Crystal record: V4In2CO (P-3m1)

V4In2CO was built from Ti4In2CO (P-3m1; itself a constructed crystal) by replacing Ti by V.

How was it computed?
The DFT code relaxed the cell in r2SCAN, with the DFT code's soft PAW datasets, plane waves to 500 eV, Gaussian smearing of 0.1 eV. A copy was also relaxed with the hybrid HSE06.

Computing times, on virtual CPUs of a shared AMD EPYC server
Method | k-points | One run
r2SCAN | 13×13×3 | 44 s on 1 CPU
r2SCAN+SOC | 13×13×3 | 89 s on 1 CPU
HISS | 11×11×3 | 55 s on 6 CPUs
HSE06 | 11×11×3 | 68 s on 6 CPUs
PBEsol+DMFT (w2dynamics) | 14×14×4 | not given
One run is the wall time to compute the 8-atom cell from scratch, at fixed geometry with those k-points, plus any analysis of its bands, orbitals and charges, which differs between methods. DMFT's k-points and times are for primitive cells, which can have fewer atoms, and one run covers its bands and all the iterations of its loop.

The formation energy's elemental references include diamond-cubic C. The resistivity is only the part that phonons cause in a perfect, ordered crystal, by the Boltzmann equation with harmonic phonons and no thermal expansion. In tests, half of 74 compounds measured 1.1 to 2 times r2SCAN's value, or 1.2 to 2.1 times PBEsol's, in part from their defects. A quarter measured more, carbides often several times as much, and a few about a third less than was computed. Oxides are less sure: in IrO₂, both functionals give only about a quarter of a clean crystal's value. The mean over directions is the inverse of the mean conductivity, and is near a polycrystal's value. HSE06 tends to make a metal's bands too wide and its moments too large, so a GGA is often nearer to measurement.

Where are the atoms?
The crystal is trigonal (P-3m1). Its primitive cell in POSCAR format:
V4In2CO
1.0
3.1168 0 0
-1.5584 2.6993 0
0 0 12.8859
C O V In
1 1 4 2
Direct
0 0 0
0 0 0.5
0.3333 0.6667 0.075
0.6667 0.3333 0.925
0.3333 0.6667 0.433
0.6667 0.3333 0.567
0.3333 0.6667 0.746
0.6667 0.3333 0.254

What is known of its stability?
At 0 K, r2SCAN finds no imaginary vibration in a supercell of 400 atoms, though the machine-learned potential PET-OMat-S finds it unstable, with imaginary vibration in a supercell of 32 atoms (down to 175i cm⁻¹).

What does the calculation predict?
Property | Method and value
Formation energy (eV/atom) | r2SCAN gives −0.661, HSE06 gives −0.640
Volume per atom (Å³) | r2SCAN gives 13.55, HSE06 gives 13.39
Resistivity from phonons at 300 K (mean over directions), in μΩ cm | r2SCAN gives 63.0

It has no band gap in r2SCAN, and the states at the Fermi level are mainly V d. It has none in HISS or HSE06 either. The machine-learned potential PET-OMat-S disagrees on the volume per atom, giving 14.58 Å³. Dynamical mean-field theory (PBEsol+DMFT in w2dynamics; U = 5.8 eV and J = 0.64 eV on V d; a static U of 8 eV on O p) describes the paramagnet at 600 K. Such results depend on U and J, and some true Mott insulators stay metals. The paramagnet is a Fermi liquid. It has a mass enhancement of 1.4 and no large unscreened d moment.